Relaxed structures: P3221 SiO2(10-10) on R-3m Sr3P2O8(0001)

2 cells of SiO2(10-10) on 2 of Sr3P2O8(0001), with [0001] along [1-210]; the film is strained by −0.4% and −4.7% in the plane and +1.2% along its normal. The learned potential PET-MAD placed the film on the substrate, for up to three pairs of terminations. DFT then relaxed up to 6 Å on each side of the interface, with the rest of the substrate held and the rest of the film rigid, and the same atoms of each slab alone.

The interface (108 O, 12 P, 30 Si and 18 Sr atoms), relaxed in r2SCAN+rVV10:
168
Lattice="5.3633 0 0 0 9.2895 0 0 0 53.76" pbc="T T F"
Sr 2.683 4.644 7.167
Sr 0.001 9.288 7.167
O 2.671 0.104 7.529
O 1.434 2.281 7.538
O 3.938 2.265 7.541
O 5.353 4.748 7.529
O 1.256 6.91 7.541
O 4.116 6.926 7.538
P 2.681 1.547 8.073
P 5.363 6.192 8.073
Sr 0.002 3.102 9.48
O 2.68 4.639 9.474
Sr 2.684 7.747 9.48
O 5.362 9.284 9.474
O 2.679 1.536 9.615
O 5.36 6.18 9.615
P 2.681 4.644 11.008
P 0 9.289 11.008
O 0.002 1.458 11.514
O 1.417 3.918 11.518
O 3.942 3.913 11.518
O 2.683 6.102 11.514
O 1.26 8.558 11.518
O 4.099 8.563 11.518
Sr 2.682 1.548 12.041
Sr 0 6.193 12.041
Sr 0 3.096 13.594
Sr 2.682 7.741 13.594
O 1.258 0.726 14.133
O 4.105 0.726 14.133
O 2.682 3.192 14.133
O 1.424 5.371 14.133
O 3.939 5.371 14.133
O 0 7.837 14.133
P 0 0 14.659
P 2.682 4.645 14.659
O 0 3.096 16.027
O 2.682 7.741 16.027
Sr 2.682 1.548 16.108
Sr 0 6.193 16.108
O 0 0 16.188
O 2.682 4.645 16.188
P 0 3.096 17.556
P 2.682 7.741 17.556
O 1.258 2.37 18.082
O 4.105 2.37 18.082
O 0 4.549 18.082
O 1.424 7.015 18.082
O 3.939 7.015 18.082
O 2.682 9.194 18.082
Sr 0 0 18.622
Sr 2.682 4.645 18.622
Sr 2.682 1.548 20.174
Sr 0 6.193 20.174
O 5.291 1.648 20.585
O 4.149 3.898 20.624
O 2.759 6.282 20.635
O 3.888 8.535 20.657
O 1.298 3.726 20.839
O 1.378 8.369 20.861
P 5.32 3.067 21.21
P 2.718 7.705 21.258
Sr 5.176 0.208 22.64
O 2.112 1.298 22.675
O 5.032 2.915 22.709
Sr 2.883 4.758 22.675
O 0.634 5.71 22.714
O 2.963 7.577 22.759
P 2.385 1.601 24.14
P 0.284 6.234 24.095
O 0.194 7.731 24.142
O 2.387 3.089 24.461
O 3.665 0.913 24.587
O 4.373 5.551 24.591
O 1.19 0.993 25.027
Sr 4.828 3.082 25.238
O 1.439 5.879 25.176
Sr 3.365 7.773 25.355
Si 0.927 0.465 26.643
O 5.124 8.749 26.618
Si 1.25 5.401 26.813
O 0.219 4.27 26.964
O 2.431 0.005 27.122
O 2.8 5.045 27.167
O 0.589 1.794 27.518
O 0.821 6.638 27.792
O 3.652 2.833 28.303
O 3.665 7.404 28.426
Si 3.252 4.373 28.579
Si 3.128 8.917 28.561
Si 4.941 1.973 28.785
Si 5.006 6.619 28.914
O 4.321 0.531 29.143
O 4.478 5.142 29.277
O 2.009 4.452 29.62
O 1.915 9.054 29.618
O 0.271 2.559 30.109
O 0.184 7.209 30.3
Si 1.387 3.522 30.78
Si 1.376 8.143 30.826
O 2.565 2.591 31.388
O 2.585 7.237 31.386
O 0.772 4.426 31.981
O 0.772 9.07 31.981
O 3.681 0.539 32.572
O 3.681 5.184 32.572
Si 3.141 2.037 32.785
Si 3.141 6.682 32.785
Si 4.967 4.359 33.095
Si 4.967 9.004 33.095
O 4.426 2.863 33.31
O 4.426 7.507 33.31
O 1.975 2.103 33.901
O 1.975 6.747 33.901
O 0.184 0.254 34.495
O 0.184 4.899 34.495
Si 1.372 1.181 35.076
Si 1.372 5.826 35.076
O 2.56 0.254 35.657
O 2.56 4.899 35.657
O 0.772 2.103 36.252
O 0.772 6.748 36.252
O 3.681 2.862 36.843
O 3.681 7.506 36.843
Si 3.141 4.359 37.057
Si 3.141 9.004 37.057
Si 4.967 2.037 37.366
Si 4.967 6.682 37.366
O 4.426 0.54 37.581
O 4.426 5.185 37.581
O 1.975 4.425 38.172
O 1.975 9.07 38.172
O 0.184 2.576 38.767
O 0.184 7.221 38.767
Si 1.372 3.503 39.347
Si 1.372 8.148 39.347
O 2.56 2.577 39.929
O 2.56 7.221 39.929
O 0.772 4.426 40.523
O 0.772 9.07 40.523
O 3.681 0.539 41.115
O 3.681 5.184 41.115
Si 3.141 2.037 41.328
Si 3.141 6.682 41.328
Si 4.976 4.351 41.637
Si 4.976 8.996 41.637
O 4.425 2.856 41.866
O 4.425 7.501 41.866
O 1.93 2.156 42.407
O 1.93 6.801 42.407
O 0.27 0.197 43.022
O 0.27 4.841 43.022
Si 1.349 1.245 43.606
Si 1.349 5.889 43.606
O 2.644 0.661 44.348
O 2.644 5.306 44.348
O 0.503 2.099 44.705
O 0.503 6.744 44.705
O 3.753 3.392 45.471
O 3.753 8.037 45.471
Si 4.63 2.139 45.664
Si 4.63 6.783 45.664
Si 2.768 -0.001 45.882
Si 2.768 4.644 45.882
O 3.984 1 46.529
O 3.984 5.645 46.529
O 1.434 4.362 46.587
O 1.434 9.007 46.587

The strained slab of P3221 SiO2(10-10) alone (60 O and 30 Si atoms), relaxed in r2SCAN+rVV10:
90
Lattice="5.3633 0 0 0 9.2895 0 0 0 34.56" pbc="T T F"
O 1.58 6.499 6.522
O 0.719 1.098 6.617
Si 1.349 1.143 7.979
Si 1.662 6.1 7.966
O 2.554 0.26 8.586
O 2.578 4.939 8.61
O 0.829 2.09 9.197
O 0.794 6.753 9.169
O 3.687 2.856 9.778
O 3.67 7.489 9.767
Si 3.16 4.362 9.995
Si 3.157 9.008 9.978
Si 4.992 2.04 10.276
Si 4.988 6.68 10.273
O 4.478 0.521 10.448
O 4.474 5.172 10.482
O 2.006 4.442 11.123
O 2.014 9.09 11.118
O 0.189 2.586 11.684
O 0.19 7.245 11.67
Si 1.378 3.508 12.276
Si 1.381 8.158 12.273
O 2.558 2.571 12.858
O 2.557 7.217 12.858
O 0.767 4.423 13.453
O 0.767 9.068 13.453
O 3.676 0.536 14.045
O 3.676 5.181 14.045
Si 3.136 2.034 14.258
Si 3.136 6.679 14.258
Si 4.963 4.356 14.567
Si 4.963 9.001 14.567
O 4.421 2.86 14.782
O 4.421 7.504 14.782
O 1.97 2.1 15.373
O 1.97 6.745 15.373
O 0.179 0.251 15.968
O 0.179 4.896 15.968
Si 1.368 1.178 16.548
Si 1.368 5.823 16.548
O 2.556 0.251 17.13
O 2.556 4.896 17.13
O 0.767 2.1 17.725
O 0.767 6.745 17.725
O 3.676 2.859 18.316
O 3.676 7.503 18.316
Si 3.136 4.356 18.529
Si 3.136 9.001 18.529
Si 4.963 2.034 18.839
Si 4.963 6.679 18.839
O 4.421 0.537 19.053
O 4.421 5.182 19.053
O 1.97 4.422 19.644
O 1.97 9.067 19.644
O 0.179 2.573 20.239
O 0.179 7.218 20.239
Si 1.368 3.501 20.819
Si 1.368 8.145 20.819
O 2.556 2.574 21.401
O 2.556 7.219 21.401
O 0.767 4.423 21.996
O 0.767 9.068 21.996
O 3.676 0.536 22.587
O 3.676 5.181 22.587
Si 3.136 2.034 22.8
Si 3.136 6.679 22.8
Si 4.972 4.349 23.109
Si 4.972 8.993 23.109
O 4.421 2.853 23.338
O 4.421 7.498 23.338
O 1.926 2.154 23.879
O 1.926 6.798 23.879
O 0.266 0.194 24.494
O 0.266 4.838 24.494
Si 1.344 1.242 25.079
Si 1.344 5.886 25.079
O 2.64 0.658 25.82
O 2.64 5.303 25.82
O 0.498 2.096 26.178
O 0.498 6.741 26.178
O 3.749 3.389 26.943
O 3.749 8.034 26.943
Si 4.626 2.136 27.137
Si 4.626 6.78 27.137
Si 2.763 4.641 27.354
Si 2.763 9.286 27.354
O 3.98 0.997 28.001
O 3.98 5.642 28.001
O 1.429 4.359 28.059
O 1.429 9.004 28.059

The interface (108 O, 12 P, 30 Si and 18 Sr atoms), relaxed in r2SCAN+rVV10:
168
Lattice="5.3633 0 0 0 9.2895 0 0 0 56" pbc="T T F"
Sr 2.683 4.644 7.088
Sr 0.001 9.288 7.088
O 2.671 0.104 7.451
O 1.434 2.281 7.46
O 3.938 2.265 7.462
O 5.353 4.748 7.451
O 1.256 6.91 7.462
O 4.116 6.926 7.46
P 2.681 1.547 7.994
P 5.363 6.192 7.994
Sr 0.002 3.102 9.401
O 2.68 4.639 9.396
Sr 2.684 7.747 9.401
O 5.362 9.284 9.396
O 2.679 1.536 9.536
O 5.36 6.18 9.536
P 2.681 4.644 10.929
P 0 9.289 10.929
O 0.002 1.458 11.435
O 1.417 3.918 11.439
O 3.942 3.913 11.44
O 2.683 6.102 11.435
O 1.26 8.558 11.44
O 4.099 8.563 11.439
Sr 2.682 1.548 11.962
Sr 0 6.193 11.962
Sr 0 3.096 13.515
Sr 2.682 7.741 13.515
O 1.258 0.726 14.055
O 4.105 0.726 14.055
O 2.682 3.192 14.055
O 1.424 5.371 14.055
O 3.939 5.371 14.055
O 0 7.837 14.055
P 0 0 14.581
P 2.682 4.645 14.581
O 0 3.096 15.949
O 2.682 7.741 15.949
Sr 2.682 1.548 16.029
Sr 0 6.193 16.029
O 0 0 16.11
O 2.682 4.645 16.11
P 0 3.096 17.478
P 2.682 7.741 17.478
O 1.258 2.37 18.004
O 4.105 2.37 18.004
O 0 4.549 18.004
O 1.424 7.015 18.004
O 3.939 7.015 18.004
O 2.682 9.194 18.004
Sr 0 0 18.543
Sr 2.682 4.645 18.543
Sr 2.682 1.548 20.096
Sr 0 6.193 20.096
O 5.321 1.65 20.614
O 1.203 3.827 20.595
O 1.438 8.473 20.567
O 3.98 8.471 20.601
O 4.058 3.83 20.672
O 2.718 6.3 20.707
P 2.701 7.785 21.146
P 5.327 3.095 21.161
O 2.599 1.708 22.513
Sr 0.089 0.09 22.605
Sr 2.518 4.503 22.606
O 0.347 5.924 22.634
O 0.011 3.058 22.698
O 2.678 7.949 22.657
P 2.682 1.626 24.048
P 5.178 6.232 24.022
O 3.757 5.777 24.256
O 0.052 7.677 24.425
O 3.953 0.882 24.489
O 1.452 0.879 24.607
O 2.698 3.042 24.66
O 0.685 5.363 25.103
Sr 2.706 7.923 25.069
Sr 5.347 2.84 25.173
Si 0.8 5.838 26.731
O 4.809 6.758 27.003
O 2.093 6.617 27.052
O 0.633 4.338 27.445
O 3.33 9.125 27.395
O 0.602 9.012 27.743
Si 4.609 8.119 27.838
O 1.677 1.994 28.018
Si 1.989 0.398 28.21
Si 1.11 3.383 28.68
O 2.427 4.026 29.444
O 4.317 7.697 29.366
O 5.042 3.081 29.492
O 2.365 0.157 29.778
Si 3.786 3.755 30.356
Si 3.599 8.624 30.46
O 4.725 0.348 31.011
O 4.595 5.02 30.998
O 3.079 2.992 31.632
O 3.019 7.699 31.631
O 0.54 2.332 32.179
O 0.543 6.963 32.162
Si 5.361 0.834 32.399
Si 5.333 5.471 32.368
Si 1.826 3.146 32.7
Si 1.826 7.791 32.7
O 1.284 4.643 32.914
O 1.284 9.288 32.914
O 4.197 0.758 33.505
O 4.197 5.403 33.505
O 2.405 2.607 34.1
O 2.405 7.251 34.1
Si 3.594 1.68 34.681
Si 3.594 6.324 34.681
O 4.782 2.606 35.262
O 4.782 7.251 35.262
O 2.993 0.757 35.857
O 2.993 5.402 35.857
O 0.539 4.644 36.448
O 0.539 9.288 36.448
Si 5.362 3.146 36.661
Si 5.362 7.791 36.661
Si 1.826 0.824 36.971
Si 1.826 5.468 36.971
O 1.284 2.32 37.186
O 1.284 6.965 37.186
O 4.197 3.08 37.776
O 4.197 7.725 37.776
O 2.405 0.284 38.371
O 2.405 4.929 38.371
Si 3.594 4.002 38.952
Si 3.594 8.647 38.952
O 4.782 0.284 39.533
O 4.782 4.929 39.533
O 2.993 3.08 40.128
O 2.993 7.724 40.128
O 0.539 2.321 40.719
O 0.539 6.966 40.719
Si 5.362 0.824 40.933
Si 5.362 5.468 40.933
Si 1.826 3.146 41.242
Si 1.826 7.791 41.242
O 1.284 4.643 41.457
O 1.284 9.288 41.457
O 4.197 0.758 42.048
O 4.197 5.403 42.048
O 2.398 2.602 42.644
O 2.398 7.247 42.644
Si 3.577 1.666 43.221
Si 3.577 6.31 43.221
O 4.757 2.588 43.834
O 4.757 7.232 43.834
O 2.956 0.73 44.382
O 2.956 5.375 44.382
O 0.483 0.011 45.03
O 0.483 4.655 45.03
Si 5.339 3.14 45.222
Si 5.339 7.784 45.222
Si 1.801 0.818 45.503
Si 1.801 5.463 45.503
O 1.279 2.325 45.727
O 1.279 6.969 45.727
O 4.172 3.09 46.348
O 4.172 7.735 46.348
O 2.385 0.261 46.902
O 2.385 4.906 46.902
Si 3.593 4.043 47.521
Si 3.593 8.688 47.521
O 4.143 4.156 48.916
O 4.143 8.801 48.916

The strained slab of P3221 SiO2(10-10) alone (60 O and 30 Si atoms), relaxed in r2SCAN+rVV10:
90
Lattice="5.3633 0 0 0 9.2895 0 0 0 35.84" pbc="T T F"
O 4.893 6.881 6.946
O 3.251 9.235 7.272
Si 0.821 6.09 7.509
O 0.595 4.512 7.635
O 0.514 9.174 7.606
Si 4.517 8.298 7.723
O 2.117 6.776 7.905
O 1.683 2.068 8.008
Si 1.931 0.456 8.123
Si 1.082 3.378 8.733
O 4.337 7.819 9.261
O 5.012 3.048 9.51
O 2.392 4.029 9.502
O 2.307 0.163 9.691
Si 3.771 3.746 10.368
Si 3.548 8.652 10.39
O 4.663 0.368 10.988
O 4.589 5.029 10.966
O 3.09 2.985 11.647
O 2.973 7.71 11.559
O 0.531 2.329 12.139
O 0.518 6.97 12.143
Si 5.317 5.478 12.345
Si 5.337 0.834 12.366
Si 1.807 3.149 12.671
Si 1.807 7.794 12.671
O 1.266 0.001 12.886
O 1.266 4.646 12.886
O 4.178 0.761 13.477
O 4.178 5.406 13.477
O 2.387 2.61 14.072
O 2.387 7.255 14.072
Si 3.576 1.683 14.652
Si 3.576 6.328 14.652
O 4.763 2.61 15.234
O 4.763 7.254 15.234
O 2.975 0.76 15.829
O 2.975 5.405 15.829
O 0.521 0.002 16.42
O 0.521 4.647 16.42
Si 5.344 3.149 16.633
Si 5.344 7.794 16.633
Si 1.807 0.827 16.943
Si 1.807 5.472 16.943
O 1.266 2.324 17.157
O 1.266 6.968 17.157
O 4.178 3.084 17.748
O 4.178 7.728 17.748
O 2.387 0.288 18.343
O 2.387 4.932 18.343
Si 3.576 4.005 18.923
Si 3.576 8.65 18.923
O 4.763 0.287 19.505
O 4.763 4.932 19.505
O 2.975 3.083 20.1
O 2.975 7.728 20.1
O 0.521 2.325 20.691
O 0.521 6.969 20.691
Si 5.344 0.827 20.904
Si 5.344 5.472 20.904
Si 1.807 3.149 21.214
Si 1.807 7.794 21.214
O 1.266 0.001 21.428
O 1.266 4.646 21.428
O 4.178 0.761 22.019
O 4.178 5.406 22.019
O 2.38 2.606 22.615
O 2.38 7.25 22.615
Si 3.559 1.669 23.193
Si 3.559 6.314 23.193
O 4.739 2.591 23.805
O 4.739 7.236 23.805
O 2.938 0.734 24.354
O 2.938 5.378 24.354
O 0.465 0.014 25.002
O 0.465 4.659 25.002
Si 5.321 3.143 25.194
Si 5.321 7.788 25.194
Si 1.783 0.822 25.475
Si 1.783 5.466 25.475
O 1.26 2.328 25.699
O 1.26 6.973 25.699
O 4.153 3.094 26.32
O 4.153 7.738 26.32
O 2.367 0.264 26.874
O 2.367 4.909 26.874
Si 3.575 4.047 27.492
Si 3.575 8.691 27.492
O 4.125 4.159 28.888
O 4.125 8.804 28.888
